Relaxed structures from a DFT study of atomic Cl adsorbed on Mo(110) precovered with 8.0 Cl per nm²

They can include metastable forms and reference structures, such as a clean host or a free molecule. Learned potentials proposed many of the starting structures, and made any amorphous part.

A slab (Cl10Mo64), relaxed in rev-vdW-DF2 with the first 32 atoms held:
74
Lattice="10.9074 0 0 -3.6358 10.2836 0 0 0 22.5" pbc="T T F"
Mo 0 0 6
Mo 2.727 0 6
Mo 5.454 0 6
Mo 8.181 0 6
Mo -0.909 2.571 6
Mo 1.818 2.571 6
Mo 4.545 2.571 6
Mo 7.272 2.571 6
Mo -1.818 5.142 6
Mo 0.909 5.142 6
Mo 3.636 5.142 6
Mo 6.363 5.142 6
Mo -2.727 7.713 6
Mo 0 7.713 6
Mo 2.727 7.713 6
Mo 5.454 7.713 6
Mo 0.909 1.285 8.226
Mo 3.636 1.285 8.226
Mo 6.363 1.285 8.226
Mo 9.089 1.285 8.226
Mo 0 3.856 8.226
Mo 2.727 3.856 8.226
Mo 5.454 3.856 8.226
Mo 8.181 3.856 8.226
Mo -0.909 6.427 8.226
Mo 1.818 6.427 8.226
Mo 4.545 6.427 8.226
Mo 7.272 6.427 8.226
Mo -1.818 8.998 8.226
Mo 0.909 8.998 8.226
Mo 3.636 8.998 8.226
Mo 6.363 8.998 8.226
Mo -0.894 2.572 10.428
Mo 7.284 2.562 10.446
Mo -1.816 5.141 10.437
Mo 3.62 5.153 10.417
Mo 0.013 7.704 10.397
Mo 1.819 10.282 10.437
Mo 4.549 10.269 10.428
Mo 2.708 0.025 10.503
Mo 10.893 0.01 10.518
Mo 1.817 2.565 10.478
Mo 4.544 2.562 10.49
Mo 6.372 5.145 10.491
Mo 0.927 5.163 10.467
Mo 2.713 7.689 10.467
Mo 5.459 7.715 10.477
Mo 8.151 7.722 10.503
Mo -0.041 3.811 12.499
Mo 3.665 9.051 12.5
Mo 3.659 1.268 12.621
Mo 9.095 1.28 12.628
Mo 5.4 3.894 12.565
Mo 7.297 6.411 12.621
Mo -0.891 6.472 12.646
Mo -1.771 8.965 12.55
Mo 0.873 8.966 12.646
Mo 6.397 1.329 12.656
Mo 8.152 3.807 12.659
Mo 2.769 3.876 12.673
Mo 1.814 6.43 12.66
Mo 4.539 6.381 12.672
Mo 0.86 1.309 12.872
Mo 6.323 9.034 12.873
Cl 4.965 0.261 14.541
Cl 8.682 5.516 14.541
Cl 2.537 2.268 14.597
Cl -0.623 2.485 14.596
Cl 6.529 3.097 14.608
Cl 3.075 5.537 14.62
Cl 5.979 7.134 14.597
Cl 0.508 7.354 14.606
Cl 4.722 10.042 14.597
Cl -2.802 9.694 14.659

A slab (Cl10Mo64), relaxed in rev-vdW-DF2 with the first 32 atoms held:
74
Lattice="10.9074 0 0 -3.6358 10.2836 0 0 0 22.5" pbc="T T F"
Mo 0 0 6
Mo 2.727 0 6
Mo 5.454 0 6
Mo 8.181 0 6
Mo -0.909 2.571 6
Mo 1.818 2.571 6
Mo 4.545 2.571 6
Mo 7.272 2.571 6
Mo -1.818 5.142 6
Mo 0.909 5.142 6
Mo 3.636 5.142 6
Mo 6.363 5.142 6
Mo -2.727 7.713 6
Mo 0 7.713 6
Mo 2.727 7.713 6
Mo 5.454 7.713 6
Mo 0.909 1.285 8.226
Mo 3.636 1.285 8.226
Mo 6.363 1.285 8.226
Mo 9.089 1.285 8.226
Mo 0 3.856 8.226
Mo 2.727 3.856 8.226
Mo 5.454 3.856 8.226
Mo 8.181 3.856 8.226
Mo -0.909 6.427 8.226
Mo 1.818 6.427 8.226
Mo 4.545 6.427 8.226
Mo 7.272 6.427 8.226
Mo -1.818 8.998 8.226
Mo 0.909 8.998 8.226
Mo 3.636 8.998 8.226
Mo 6.363 8.998 8.226
Mo -0.899 2.587 10.411
Mo 3.626 5.148 10.411
Mo 0.009 7.707 10.411
Mo 4.535 10.268 10.411
Mo 2.707 0.025 10.513
Mo 5.45 0.004 10.46
Mo 10.897 0.006 10.481
Mo 4.564 2.546 10.513
Mo 1.821 2.567 10.46
Mo 7.281 2.565 10.481
Mo 6.394 5.132 10.513
Mo 9.085 5.144 10.461
Mo 0.93 5.172 10.454
Mo 2.705 7.683 10.454
Mo 5.458 7.711 10.462
Mo 8.149 7.723 10.513
Mo 9.089 1.285 12.535
Mo -0.016 3.833 12.469
Mo 3.65 9.023 12.469
Mo 3.636 1.285 12.628
Mo 5.418 3.882 12.562
Mo 1.818 6.427 12.648
Mo 7.272 6.427 12.626
Mo -1.783 8.973 12.561
Mo 2.767 3.881 12.662
Mo 4.534 6.38 12.662
Mo -0.899 6.474 12.661
Mo 0.868 8.974 12.662
Mo 0.835 1.306 12.806
Mo 6.436 1.265 12.803
Mo 8.23 3.794 12.819
Mo 6.313 9.06 12.821
Cl 4.845 0.281 14.587
Cl 2.428 2.29 14.586
Cl -0.863 2.668 14.556
Cl 6.505 3.112 14.645
Cl 3.096 5.521 14.613
Cl 8.621 5.631 14.587
Cl 5.923 7.222 14.587
Cl 0.539 7.334 14.612
Cl -2.868 9.742 14.646
Cl 4.505 10.182 14.556

A slab (Cl10Mo64), relaxed in rev-vdW-DF2 with the first 32 atoms held:
74
Lattice="10.9074 0 0 -3.6358 10.2836 0 0 0 22.5" pbc="T T F"
Mo 0 0 6
Mo 2.727 0 6
Mo 5.454 0 6
Mo 8.181 0 6
Mo -0.909 2.571 6
Mo 1.818 2.571 6
Mo 4.545 2.571 6
Mo 7.272 2.571 6
Mo -1.818 5.142 6
Mo 0.909 5.142 6
Mo 3.636 5.142 6
Mo 6.363 5.142 6
Mo -2.727 7.713 6
Mo 0 7.713 6
Mo 2.727 7.713 6
Mo 5.454 7.713 6
Mo 0.909 1.285 8.226
Mo 3.636 1.285 8.226
Mo 6.363 1.285 8.226
Mo 9.089 1.285 8.226
Mo 0 3.856 8.226
Mo 2.727 3.856 8.226
Mo 5.454 3.856 8.226
Mo 8.181 3.856 8.226
Mo -0.909 6.427 8.226
Mo 1.818 6.427 8.226
Mo 4.545 6.427 8.226
Mo 7.272 6.427 8.226
Mo -1.818 8.998 8.226
Mo 0.909 8.998 8.226
Mo 3.636 8.998 8.226
Mo 6.363 8.998 8.226
Mo 2.714 0.009 10.396
Mo -0.893 2.56 10.417
Mo 4.543 2.571 10.438
Mo 3.62 5.141 10.428
Mo 6.35 5.151 10.444
Mo -2.728 7.715 10.438
Mo 5.45 7.728 10.428
Mo 0.014 0.024 10.467
Mo 1.8 2.55 10.467
Mo 7.262 2.567 10.49
Mo 0.91 5.147 10.478
Mo -1.818 5.152 10.49
Mo 0.019 7.688 10.503
Mo 2.742 7.702 10.518
Mo 1.848 10.274 10.503
Mo 4.54 10.281 10.478
Mo 2.766 3.903 12.5
Mo 6.332 8.946 12.5
Mo 3.617 1.24 12.645
Mo 6.338 1.301 12.62
Mo 8.235 3.818 12.565
Mo -0.932 6.445 12.62
Mo 4.538 6.432 12.629
Mo -1.782 9.031 12.645
Mo 0.861 9.032 12.55
Mo 0.912 1.283 12.661
Mo 9.095 1.332 12.673
Mo -0.043 3.836 12.673
Mo 5.485 3.906 12.657
Mo 7.233 6.381 12.658
Mo 1.864 6.402 12.872
Mo 3.675 8.962 12.871
Cl 4.951 2.2 14.537
Cl -2.241 7.454 14.537
Cl 2.219 0.359 14.607
Cl 7.653 0.578 14.598
Cl -0.349 2.175 14.622
Cl 7.103 4.618 14.608
Cl 3.35 5.228 14.598
Cl 0.187 5.447 14.598
Cl 5.279 7.953 14.597
Cl 1.893 8.302 14.658

A slab (Cl10Mo64), relaxed in rev-vdW-DF2 with the first 32 atoms held:
74
Lattice="10.9074 0 0 -3.6358 10.2836 0 0 0 22.5" pbc="T T F"
Mo 0 0 6
Mo 2.727 0 6
Mo 5.454 0 6
Mo 8.181 0 6
Mo -0.909 2.571 6
Mo 1.818 2.571 6
Mo 4.545 2.571 6
Mo 7.272 2.571 6
Mo -1.818 5.142 6
Mo 0.909 5.142 6
Mo 3.636 5.142 6
Mo 6.363 5.142 6
Mo -2.727 7.713 6
Mo 0 7.713 6
Mo 2.727 7.713 6
Mo 5.454 7.713 6
Mo 0.909 1.285 8.226
Mo 3.636 1.285 8.226
Mo 6.363 1.285 8.226
Mo 9.089 1.285 8.226
Mo 0 3.856 8.226
Mo 2.727 3.856 8.226
Mo 5.454 3.856 8.226
Mo 8.181 3.856 8.226
Mo -0.909 6.427 8.226
Mo 1.818 6.427 8.226
Mo 4.545 6.427 8.226
Mo 7.272 6.427 8.226
Mo -1.818 8.998 8.226
Mo 0.909 8.998 8.226
Mo 3.636 8.998 8.226
Mo 6.363 8.998 8.226
Mo -0.003 0.007 10.45
Mo 1.823 2.55 10.369
Mo 4.506 2.589 10.444
Mo 3.654 5.14 10.415
Mo 6.359 5.116 10.449
Mo -2.705 7.703 10.447
Mo 5.472 7.728 10.401
Mo 2.747 0.004 10.482
Mo 5.441 0.002 10.475
Mo 7.254 2.582 10.471
Mo 9.982 2.571 10.467
Mo -1.811 5.134 10.483
Mo 0.893 5.166 10.504
Mo 0.019 7.699 10.505
Mo 2.732 7.71 10.493
Mo 4.558 10.282 10.524
Mo 6.237 1.378 12.504
Mo 0.024 3.793 12.535
Mo -1.835 8.905 12.535
Mo 0.914 1.3 12.622
Mo 2.649 3.697 12.565
Mo 1.927 6.358 12.595
Mo 7.362 6.46 12.552
Mo 4.699 6.592 12.574
Mo 9.036 1.297 12.691
Mo 8.16 3.885 12.739
Mo 5.46 3.952 12.679
Mo 6.357 8.941 12.652
Mo 3.586 9.092 12.735
Mo 3.607 1.207 12.76
Mo 0.981 8.952 12.76
Mo -0.894 6.402 12.941
Cl 3.594 5.17 14.325
Cl 10.505 0.371 14.506
Cl 7.358 0.688 14.541
Cl 2.214 2.312 14.607
Cl -1.026 4.427 14.628
Cl 0.843 7.151 14.631
Cl -2.424 7.463 14.637
Cl 4.911 8.033 14.615
Cl 6.685 3.947 14.819
Cl 0.545 10.248 14.831

A slab (Cl9Mo64), relaxed in rev-vdW-DF2 with the first 32 atoms held:
73
Lattice="10.9074 0 0 -3.6358 10.2836 0 0 0 22.5" pbc="T T F"
Mo 0 0 6
Mo 2.727 0 6
Mo 5.454 0 6
Mo 8.181 0 6
Mo -0.909 2.571 6
Mo 1.818 2.571 6
Mo 4.545 2.571 6
Mo 7.272 2.571 6
Mo -1.818 5.142 6
Mo 0.909 5.142 6
Mo 3.636 5.142 6
Mo 6.363 5.142 6
Mo -2.727 7.713 6
Mo 0 7.713 6
Mo 2.727 7.713 6
Mo 5.454 7.713 6
Mo 0.909 1.285 8.226
Mo 3.636 1.285 8.226
Mo 6.363 1.285 8.226
Mo 9.089 1.285 8.226
Mo 0 3.856 8.226
Mo 2.727 3.856 8.226
Mo 5.454 3.856 8.226
Mo 8.181 3.856 8.226
Mo -0.909 6.427 8.226
Mo 1.818 6.427 8.226
Mo 4.545 6.427 8.226
Mo 7.272 6.427 8.226
Mo -1.818 8.998 8.226
Mo 0.909 8.998 8.226
Mo 3.636 8.998 8.226
Mo 6.363 8.998 8.226
Mo -0.908 2.583 10.432
Mo 0.939 5.146 10.439
Mo 3.627 5.152 10.414
Mo 0.006 7.705 10.378
Mo 2.717 7.693 10.438
Mo 1.803 10.279 10.447
Mo 4.553 10.267 10.43
Mo 2.721 0.01 10.507
Mo 10.891 0 10.486
Mo 1.831 2.561 10.475
Mo 4.539 2.577 10.486
Mo 7.285 2.564 10.502
Mo -1.812 5.144 10.465
Mo 6.388 5.134 10.508
Mo 5.452 7.712 10.486
Mo 8.147 7.727 10.518
Mo -0.025 3.807 12.503
Mo 3.633 9.066 12.508
Mo 9.133 1.28 12.624
Mo 6.358 1.357 12.624
Mo 5.385 3.914 12.591
Mo -0.864 6.405 12.623
Mo 7.26 6.41 12.622
Mo 1.699 6.505 12.581
Mo -1.718 8.921 12.558
Mo 0.947 8.983 12.64
Mo 0.891 1.242 12.68
Mo 3.666 1.285 12.677
Mo 2.781 3.871 12.696
Mo 4.529 6.369 12.676
Mo 8.213 3.841 12.903
Mo 6.328 9.032 12.881
Cl 2.41 2.307 14.607
Cl 9.836 2.801 14.589
Cl 6.478 3.074 14.628
Cl 2.825 5.691 14.574
Cl 8.737 5.779 14.608
Cl 5.917 7.137 14.607
Cl -2.82 9.709 14.618
Cl 4.692 10.06 14.573
Cl 4.722 0.036 14.682
